Relaxed structures: Pm-3m SrTl(110) on P-3m1 Sm2O2Se(01-11)

4 cells of SrTl(110) on 3 of Sm2O2Se(01-11), with [1-1-2] along [10-1-1]; the film is strained by +3.3% and −4.3% in the plane and +1.3% along its normal. The learned potential PET-MAD placed the film on the substrate, for up to three pairs of terminations. DFT then relaxed up to 6 Å on each side of the interface, with the rest of the substrate held and the rest of the film rigid, and the same atoms of each slab alone.

The interface (36 O, 18 Se, 36 Sm, 20 Sr and 20 Tl atoms), relaxed in r2SCAN+rVV10:
130
Lattice="5.8902 7.7195 0 -5.8902 7.7195 0 0 0 44.8" pbc="T T F"
O -0.001 3.087 7.284
O -1.965 10.806 7.284
O 1.962 10.806 7.284
Se -1.963 7.395 7.703
Se 1.963 7.395 7.703
Se 0 15.115 7.703
Sm -3.928 9.847 7.806
Sm -0.002 9.847 7.806
Sm 3.925 9.847 7.806
Sm -0.001 5.106 8.162
Sm -1.965 12.826 8.162
Sm 1.962 12.826 8.162
O -1.964 4.166 8.857
O 1.963 4.166 8.857
O -0.001 11.886 8.857
O -3.925 9.287 9.975
O 0.002 9.287 9.975
O 3.928 9.287 9.975
Sm 0 0.562 10.646
Sm -1.964 8.282 10.646
Sm 1.963 8.282 10.646
Se -3.928 5.965 10.861
Se -0.001 5.965 10.861
Se 3.925 5.965 10.861
Sm -1.962 3.622 11.002
Sm 1.965 3.622 11.002
Sm 0.001 11.341 11.002
O 0.002 2.641 11.677
O -1.962 10.36 11.677
O 1.965 10.36 11.677
O 0 0.104 12.87
O -1.963 7.823 12.87
O 1.963 7.823 12.87
Sm -3.927 6.793 13.627
Sm 0 6.793 13.627
Sm 3.927 6.793 13.627
Se -1.963 4.494 13.762
Se 1.963 4.494 13.762
Se 0 12.214 13.762
Sm 0 2.196 13.897
Sm -1.963 9.915 13.897
Sm 1.963 9.915 13.897
O -3.927 8.885 14.654
O 0 8.885 14.654
O 3.927 8.885 14.654
O -3.927 6.325 15.923
O 0 6.325 15.923
O 3.927 6.325 15.923
Sm -1.963 5.295 16.68
Sm 1.963 5.295 16.68
Sm 0 13.014 16.68
Se 0 2.996 16.815
Se -1.963 10.716 16.815
Se 1.963 10.716 16.815
Sm -3.927 8.417 16.95
Sm 0 8.417 16.95
Sm 3.927 8.417 16.95
O -1.963 7.387 17.707
O 1.963 7.387 17.707
O 0 15.106 17.707
O -1.963 4.821 18.956
O 1.989 4.841 18.97
O -0.026 12.56 18.969
Sm 0.009 3.791 19.682
Sm -1.963 11.548 19.74
Sm 1.954 11.508 19.682
Se -3.917 9.219 19.864
Se -0.011 9.218 19.864
Se 3.927 9.211 19.874
Sm -1.963 6.925 19.988
Sm 1.985 6.928 20.021
Sm -0.022 14.647 20.02
O -3.942 5.899 20.681
O 0.015 5.901 20.685
O 3.926 5.906 20.828
O 0.039 3.283 21.918
O 1.924 11.001 21.917
O -1.963 11.071 22.023
Sm -3.903 10.049 22.72
Sm -0.026 10.048 22.724
Sm 3.929 10.062 22.745
Sm -3.897 5.401 22.9
Sm -0.031 5.401 22.907
Se -1.968 7.729 22.969
Se -5.858 7.732 23.078
Se 1.933 7.735 23.083
Sm 3.927 5.367 23.191
O -1.966 4.452 23.409
O 1.867 4.387 23.758
O 0.1 12.109 23.759
Tl -1.944 9.586 25.91
Sr 1.314 4.089 26.115
Tl -1.939 5.995 26.051
Sr -5.081 7.983 26.075
Sr 1.161 7.989 26.078
Sr 0.646 11.81 26.117
Tl 3.951 10.059 26.241
Tl 3.928 6.17 26.568
Tl 0.862 2.241 29.005
Tl 1.043 6.084 28.986
Sr -2.017 8.019 29.037
Tl 0.947 9.952 29.007
Tl 0.797 13.81 28.996
Sr -2.027 4.228 29.069
Sr 3.867 8.1 29.202
Sr -2.015 11.817 29.193
Sr 0.966 4.169 31.969
Tl -1.979 6.099 31.969
Tl 3.911 6.099 31.969
Sr -4.924 8.029 31.969
Sr 0.966 8.029 31.969
Tl -1.979 9.959 31.969
Tl 3.911 9.959 31.969
Sr 0.966 11.889 31.969
Sr -1.982 4.169 34.82
Sr -1.982 8.029 34.82
Sr 3.908 8.029 34.82
Sr -1.982 11.888 34.82
Tl 0.965 2.238 34.917
Tl 0.965 6.098 34.917
Tl 0.965 9.958 34.917
Tl 0.965 13.818 34.917
Tl -1.975 6.096 37.69
Tl 3.915 6.096 37.69
Tl -1.975 9.956 37.69
Tl 3.915 9.956 37.69
Sr 0.969 4.163 37.769
Sr -4.922 8.023 37.769
Sr 0.968 8.023 37.769
Sr 0.969 11.883 37.769

The strained slab of Pm-3m SrTl(110) alone (20 Sr and 20 Tl atoms), relaxed in r2SCAN+rVV10:
40
Lattice="5.8902 7.7195 0 -5.8902 7.7195 0 0 0 25.6" pbc="T T F"
Sr 0.94 4.238 6.991
Sr -4.95 8.098 6.991
Sr 0.94 8.098 6.991
Sr 0.94 11.958 6.991
Tl -2.004 6.169 7.124
Tl 3.886 6.169 7.124
Tl -2.004 10.028 7.124
Tl 3.886 10.028 7.124
Tl 0.937 2.309 9.807
Tl 0.937 6.169 9.807
Tl 0.937 10.029 9.807
Tl 0.937 13.889 9.807
Sr -2.008 4.24 9.97
Sr -2.008 8.099 9.97
Sr 3.882 8.099 9.97
Sr -2.008 11.959 9.97
Sr 0.937 4.241 12.798
Tl -2.008 6.171 12.798
Tl 3.882 6.171 12.798
Sr -4.953 8.101 12.798
Sr 0.937 8.101 12.798
Tl -2.008 10.03 12.798
Tl 3.882 10.03 12.798
Sr 0.937 11.96 12.798
Sr -2.01 4.24 15.649
Sr -2.011 8.1 15.649
Sr 3.88 8.1 15.649
Sr -2.011 11.96 15.649
Tl 0.937 2.31 15.746
Tl 0.937 6.17 15.746
Tl 0.937 10.03 15.746
Tl 0.937 13.889 15.746
Tl -2.004 6.168 18.519
Tl 3.886 6.168 18.519
Tl -2.004 10.027 18.519
Tl 3.886 10.027 18.519
Sr 0.94 4.235 18.599
Sr -4.95 8.095 18.599
Sr 0.94 8.095 18.599
Sr 0.94 11.954 18.599
